Relaxed point defects in Y2In (Pnma)

Each is one defect in a periodic cell, named by the atoms that it adds and removes. Nearby atoms may have rearranged, and its site needn't be the most stable one. Unless it was free, the lattice is the bulk crystal's, which may come from another functional.

One Y vacancy (In16Y31, net moment 11.2 μB), relaxed in r2SCAN:
47
Lattice="-6.8351 0 9.9102 6.8351 -10.2273 0 13.6701 -20.4547 19.8204" pbc="T T T"
Y 3.229 -6.398 2.133
Y -0.227 -1.353 2.855
In 1.461 -3.822 3.973
Y 4.973 -8.949 4.418
Y 2.232 -6.497 5.623
In 5.339 -11.613 6.009
Y 0.211 -3.948 6.987
Y 3.702 -8.949 7.857
In 1.946 -6.397 8.791
In -4.889 -1.273 8.791
Y 5.692 -11.523 9.149
Y -1.266 -6.358 9.259
Y 1.186 -8.949 10.504
Y 8.16 -14.106 10.645
In 11.819 -19.176 10.95
In 4.926 -14.002 10.998
Y 10.049 -16.702 11.958
Y 3.214 -11.423 11.958
Y 13.475 -21.691 12.761
Y 6.608 -16.544 12.765
In 1.451 -8.949 13.596
In 8.296 -14.076 13.883
Y 11.398 -19.176 14.195
Y 4.611 -13.948 14.16
Y 8.601 -16.918 15.735
Y 1.766 -11.207 15.735
In 5.339 -16.512 15.919
In 12.002 -21.684 15.992
Y 13.881 -24.177 16.898
Y 3.625 -14.071 17.656
Y 10.518 -19.176 17.79
In 8.885 -16.539 18.84
In 2.05 -11.586 18.84
Y 5.692 -16.602 19.059
Y 12.404 -21.767 19.169
Y 8.128 -19.176 20.37
Y 14.996 -24.247 20.556
In 11.762 -24.35 20.908
In 18.542 -29.404 20.969
Y 10.064 -21.727 21.953
Y 13.475 -26.888 22.671
In 8.458 -19.176 23.572
Y 11.446 -24.405 24.07
Y 9.067 -21.628 25.444
In 12.002 -26.896 25.902
Y 7.033 -19.176 26.816
Y 10.46 -24.282 27.567
